Relaxed surfaces of Sr4Ti2HfO10 (Cmce)

Miller indices refer to the conventional cell with roughly a = 28.5 Å, b = 5.6 Å, c = 5.6 Å. A slab's termination, or an adsorbate's site, needn't be the most stable one. Unless it was free, the lattice is the bulk crystal's, which may come from another functional.

A (100) slab (2 Hf, 20 O, 8 Sr and 4 Ti atoms), relaxed in r2SCAN:
34
Lattice="5.5872 0 0 0 5.5872 0 0 0 27.4285" pbc="T T F"
O 2.794 0 7.714
O 0 2.794 7.714
Sr 0 0 7.932
Sr 2.794 2.794 7.932
Ti 2.794 0 9.611
O 1.367 1.367 9.649
O 4.161 1.427 9.649
Ti 0 2.794 9.611
O 1.427 4.161 9.649
O 4.22 4.22 9.649
Sr 0 0 11.607
O 2.794 0 11.617
O 0 2.794 11.617
Sr 2.794 2.794 11.607
Hf 2.794 0 13.714
O 4.557 1.031 13.714
O 1.763 1.763 13.714
Hf 0 2.794 13.714
O 3.824 3.824 13.714
O 1.031 4.557 13.714
Sr 0 0 15.821
O 2.794 0 15.811
O 0 2.794 15.811
Sr 2.794 2.794 15.821
Ti 2.794 0 17.817
O 1.367 1.367 17.78
O 4.161 1.427 17.78
Ti 0 2.794 17.817
O 1.427 4.161 17.78
O 4.22 4.22 17.78
Sr 0 0 19.496
Sr 2.794 2.794 19.496
O 2.794 0 19.714
O 0 2.794 19.714

A (100) slab with CO added as an adsorbate (1 C, 4 Hf, 41 O, 16 Sr and 8 Ti atoms), relaxed in r2SCAN with the first 40 atoms held:
70
Lattice="5.5872 5.5872 0 -5.5872 5.5872 0 0 0 27.4285" pbc="T T F"
O 0 2.794 6.464
O -2.794 5.587 6.464
O 2.794 5.587 6.464
O 0 8.381 6.464
Sr 0 0 6.682
Sr -2.794 2.794 6.682
Sr 2.794 2.794 6.682
Sr 0 5.587 6.682
O -1.427 1.427 8.399
O 1.367 1.367 8.399
Ti 0 2.794 8.361
O -4.161 4.161 8.399
O -1.367 4.22 8.399
O 1.427 4.161 8.399
O 4.22 4.22 8.399
Ti -2.794 5.587 8.361
Ti 2.794 5.587 8.361
O -1.427 7.014 8.399
O 1.367 6.954 8.399
Ti 0 8.381 8.361
Sr 0 0 10.357
Sr -2.794 2.794 10.357
O 0 2.794 10.367
Sr 2.794 2.794 10.357
O -2.794 5.587 10.367
Sr 0 5.587 10.357
O 2.794 5.587 10.367
O 0 8.381 10.367
O -1.031 1.031 12.464
O 1.763 1.763 12.464
Hf 0 2.794 12.464
O -1.763 3.824 12.464
O 3.824 3.824 12.464
O -4.557 4.557 12.464
O 1.031 4.557 12.464
Hf -2.794 5.587 12.464
Hf 2.794 5.587 12.464
O -1.031 6.618 12.464
O 1.763 7.35 12.464
Hf 0 8.381 12.464
O 0.02 2.911 14.571
O -2.764 5.539 14.565
O 2.75 5.532 14.561
Sr 0.008 5.635 14.592
Sr -2.735 8.387 14.601
O 0.002 8.394 14.553
Sr 2.733 8.396 14.59
Sr -0.003 11.104 14.594
O 1.321 1.375 16.447
O -1.436 1.481 16.41
Ti 0.006 2.764 16.4
O 4.227 4.229 16.525
O 1.337 6.937 16.515
O -1.438 7.024 16.513
O 1.439 9.725 16.545
Ti -2.76 5.595 16.607
Ti 2.792 5.594 16.602
Ti 0.015 8.384 16.592
O 1.403 4.124 16.712
O -1.326 4.213 16.693
Sr 0.021 11.059 18.302
Sr -2.698 2.793 18.364
Sr 2.755 2.795 18.389
O -2.898 5.719 18.437
O 2.921 5.743 18.422
Sr 0.017 5.767 18.399
O -0.02 8.37 18.477
O -0.042 2.306 18.666
C -0.21 3.312 19.545
O 0.874 3.8 19.979

A (100) slab with CO added as an adsorbate (1 C, 4 Hf, 41 O, 16 Sr and 8 Ti atoms), relaxed in r2SCAN with the first 40 atoms held:
70
Lattice="5.5872 5.5872 0 -5.5872 5.5872 0 0 0 27.4285" pbc="T T F"
O 0 2.794 6.464
O -2.794 5.587 6.464
O 2.794 5.587 6.464
O 0 8.381 6.464
Sr 0 0 6.682
Sr -2.794 2.794 6.682
Sr 2.794 2.794 6.682
Sr 0 5.587 6.682
O -1.427 1.427 8.399
O 1.367 1.367 8.399
Ti 0 2.794 8.361
O -4.161 4.161 8.399
O -1.367 4.22 8.399
O 1.427 4.161 8.399
O 4.22 4.22 8.399
Ti -2.794 5.587 8.361
Ti 2.794 5.587 8.361
O -1.427 7.014 8.399
O 1.367 6.954 8.399
Ti 0 8.381 8.361
Sr 0 0 10.357
Sr -2.794 2.794 10.357
O 0 2.794 10.367
Sr 2.794 2.794 10.357
O -2.794 5.587 10.367
Sr 0 5.587 10.357
O 2.794 5.587 10.367
O 0 8.381 10.367
O -1.031 1.031 12.464
O 1.763 1.763 12.464
Hf 0 2.794 12.464
O -1.763 3.824 12.464
O 3.824 3.824 12.464
O -4.557 4.557 12.464
O 1.031 4.557 12.464
Hf -2.794 5.587 12.464
Hf 2.794 5.587 12.464
O -1.031 6.618 12.464
O 1.763 7.35 12.464
Hf 0 8.381 12.464
O 0.012 2.806 14.56
O -2.795 5.596 14.558
Sr -0.014 5.573 14.572
O 2.796 5.59 14.566
Sr -2.797 8.36 14.575
O 0.001 8.393 14.559
Sr 2.791 8.377 14.574
Sr 0.004 11.163 14.573
O -1.429 1.435 16.523
O 1.357 1.36 16.535
O -4.149 4.157 16.528
O -1.362 4.228 16.519
O 1.443 4.163 16.549
O 4.222 4.232 16.537
Ti 2.783 5.551 16.544
O 1.36 6.945 16.525
O -1.426 7.02 16.523
Ti -0.013 2.761 16.572
Ti -2.803 5.555 16.567
Ti -0.008 8.348 16.567
Sr -0.027 5.566 18.254
Sr -2.796 8.336 18.278
Sr 2.782 8.347 18.258
Sr -0.01 11.144 18.254
O -0.013 2.809 18.458
O -2.777 5.597 18.459
O 2.813 5.645 18.481
O 0.012 8.387 18.455
C 2.334 4.531 20.539
O 1.878 5.345 21.189

A (100) slab (4 Hf, 40 O, 16 Sr and 8 Ti atoms), relaxed in r2SCAN with the first 40 atoms held:
68
Lattice="5.5872 5.5872 0 -5.5872 5.5872 0 0 0 27.4285" pbc="T T F"
O 0 2.794 6.464
O -2.794 5.587 6.464
O 2.794 5.587 6.464
O 0 8.381 6.464
Sr 0 0 6.682
Sr -2.794 2.794 6.682
Sr 2.794 2.794 6.682
Sr 0 5.587 6.682
O -1.427 1.427 8.399
O 1.367 1.367 8.399
Ti 0 2.794 8.361
O -4.161 4.161 8.399
O -1.367 4.22 8.399
O 1.427 4.161 8.399
O 4.22 4.22 8.399
Ti -2.794 5.587 8.361
Ti 2.794 5.587 8.361
O -1.427 7.014 8.399
O 1.367 6.954 8.399
Ti 0 8.381 8.361
Sr 0 0 10.357
Sr -2.794 2.794 10.357
O 0 2.794 10.367
Sr 2.794 2.794 10.357
O -2.794 5.587 10.367
Sr 0 5.587 10.357
O 2.794 5.587 10.367
O 0 8.381 10.367
O -1.031 1.031 12.464
O 1.763 1.763 12.464
Hf 0 2.794 12.464
O -1.763 3.824 12.464
O 3.824 3.824 12.464
O -4.557 4.557 12.464
O 1.031 4.557 12.464
Hf -2.794 5.587 12.464
Hf 2.794 5.587 12.464
O -1.031 6.618 12.464
O 1.763 7.35 12.464
Hf 0 8.381 12.464
Sr -2.778 2.797 14.571
O -0.013 2.787 14.562
Sr -5.572 5.593 14.571
O -2.802 5.584 14.561
Sr 0.015 5.593 14.572
O 2.783 5.585 14.561
Sr -2.779 8.384 14.572
O -0.014 8.38 14.561
O 1.358 1.363 16.529
O 1.423 4.149 16.527
O -1.367 4.226 16.531
O 4.218 4.227 16.532
O -1.439 7.013 16.532
O 1.356 6.953 16.527
O 4.147 7.012 16.534
O 1.423 9.738 16.528
Ti 0.033 2.805 16.566
Ti -2.76 5.601 16.567
Ti 2.828 5.599 16.567
Ti 0.035 8.392 16.567
Sr -2.76 2.81 18.249
Sr -5.55 5.599 18.249
Sr 0.037 5.598 18.249
Sr -2.759 8.398 18.249
O -0.02 2.785 18.463
O -2.817 5.575 18.463
O 2.76 5.576 18.463
O -0.021 8.377 18.463

A (100) slab (4 Hf, 40 O, 16 Sr and 8 Ti atoms), relaxed in HSE06+D4 with the first 40 atoms held:
68
Lattice="5.5872 5.5872 0 -5.5872 5.5872 0 0 0 27.4285" pbc="T T F"
O 0 2.794 6.464
O -2.794 5.587 6.464
O 2.794 5.587 6.464
O 0 8.381 6.464
Sr 0 0 6.682
Sr -2.794 2.794 6.682
Sr 2.794 2.794 6.682
Sr 0 5.587 6.682
O -1.427 1.427 8.399
O 1.367 1.367 8.399
Ti 0 2.794 8.361
O -4.161 4.161 8.399
O -1.367 4.22 8.399
O 1.427 4.161 8.399
O 4.22 4.22 8.399
Ti -2.794 5.587 8.361
Ti 2.794 5.587 8.361
O -1.427 7.014 8.399
O 1.367 6.954 8.399
Ti 0 8.381 8.361
Sr 0 0 10.357
Sr -2.794 2.794 10.357
O 0 2.794 10.367
Sr 2.794 2.794 10.357
O -2.794 5.587 10.367
Sr 0 5.587 10.357
O 2.794 5.587 10.367
O 0 8.381 10.367
O -1.031 1.031 12.464
O 1.763 1.763 12.464
Hf 0 2.794 12.464
O -1.763 3.824 12.464
O 3.824 3.824 12.464
O -4.557 4.557 12.464
O 1.031 4.557 12.464
Hf -2.794 5.587 12.464
Hf 2.794 5.587 12.464
O -1.031 6.618 12.464
O 1.763 7.35 12.464
Hf 0 8.381 12.464
Sr 0 0 14.548
Sr -2.794 2.794 14.548
O 0 2.794 14.546
Sr 2.794 2.794 14.548
O -2.794 5.587 14.546
Sr 0 5.587 14.548
O 2.794 5.587 14.546
O 0 8.381 14.546
O -1.432 1.432 16.492
O 1.362 1.362 16.492
Ti 0 2.794 16.531
O -4.156 4.156 16.492
O -1.362 4.225 16.492
O 1.432 4.156 16.492
O 4.225 4.225 16.492
Ti -2.794 5.587 16.531
Ti 2.794 5.587 16.531
O 1.362 6.949 16.492
O -1.432 7.019 16.492
Ti 0 8.381 16.531
Sr 0 0 18.185
Sr -2.794 2.794 18.185
Sr 2.794 2.794 18.185
Sr 0 5.587 18.185
O 0 2.794 18.403
O -2.794 5.587 18.403
O 2.794 5.587 18.403
O 0 8.381 18.403

A (100) slab with CO added as an adsorbate (1 C, 4 Hf, 41 O, 16 Sr and 8 Ti atoms), relaxed in HSE06+D4 with the first 40 atoms held:
70
Lattice="5.5872 5.5872 0 -5.5872 5.5872 0 0 0 27.4285" pbc="T T F"
O 0 2.794 6.464
O -2.794 5.587 6.464
O 2.794 5.587 6.464
O 0 8.381 6.464
Sr 0 0 6.682
Sr -2.794 2.794 6.682
Sr 2.794 2.794 6.682
Sr 0 5.587 6.682
O -1.427 1.427 8.399
O 1.367 1.367 8.399
Ti 0 2.794 8.361
O -4.161 4.161 8.399
O -1.367 4.22 8.399
O 1.427 4.161 8.399
O 4.22 4.22 8.399
Ti -2.794 5.587 8.361
Ti 2.794 5.587 8.361
O -1.427 7.014 8.399
O 1.367 6.954 8.399
Ti 0 8.381 8.361
Sr 0 0 10.357
Sr -2.794 2.794 10.357
O 0 2.794 10.367
Sr 2.794 2.794 10.357
O -2.794 5.587 10.367
Sr 0 5.587 10.357
O 2.794 5.587 10.367
O 0 8.381 10.367
O -1.031 1.031 12.464
O 1.763 1.763 12.464
Hf 0 2.794 12.464
O -1.763 3.824 12.464
O 3.824 3.824 12.464
O -4.557 4.557 12.464
O 1.031 4.557 12.464
Hf -2.794 5.587 12.464
Hf 2.794 5.587 12.464
O -1.031 6.618 12.464
O 1.763 7.35 12.464
Hf 0 8.381 12.464
O 2.741 5.522 14.544
O -0.018 8.408 14.538
O 0.007 2.925 14.556
O -2.767 5.53 14.55
Sr 0.02 5.624 14.562
Sr -2.722 8.388 14.576
Sr 2.747 8.4 14.562
Sr 0.014 11.095 14.57
O 1.292 1.361 16.389
O -1.462 1.489 16.369
Ti 0.056 2.765 16.368
O 1.311 6.928 16.449
O 4.23 4.256 16.508
O -1.46 7.033 16.478
Ti 0.063 8.364 16.55
O 1.444 9.704 16.503
Ti -2.714 5.583 16.569
Ti 2.864 5.613 16.556
O 1.401 4.089 16.675
O -1.324 4.229 16.662
Sr 0.072 11.045 18.247
Sr -2.664 2.797 18.308
Sr 0.105 5.752 18.342
Sr -2.788 8.363 18.32
O -2.935 5.718 18.371
O 2.86 5.772 18.363
O -0.013 8.358 18.415
O -0.044 2.292 18.591
C -0.184 3.291 19.467
O 0.903 3.746 19.906
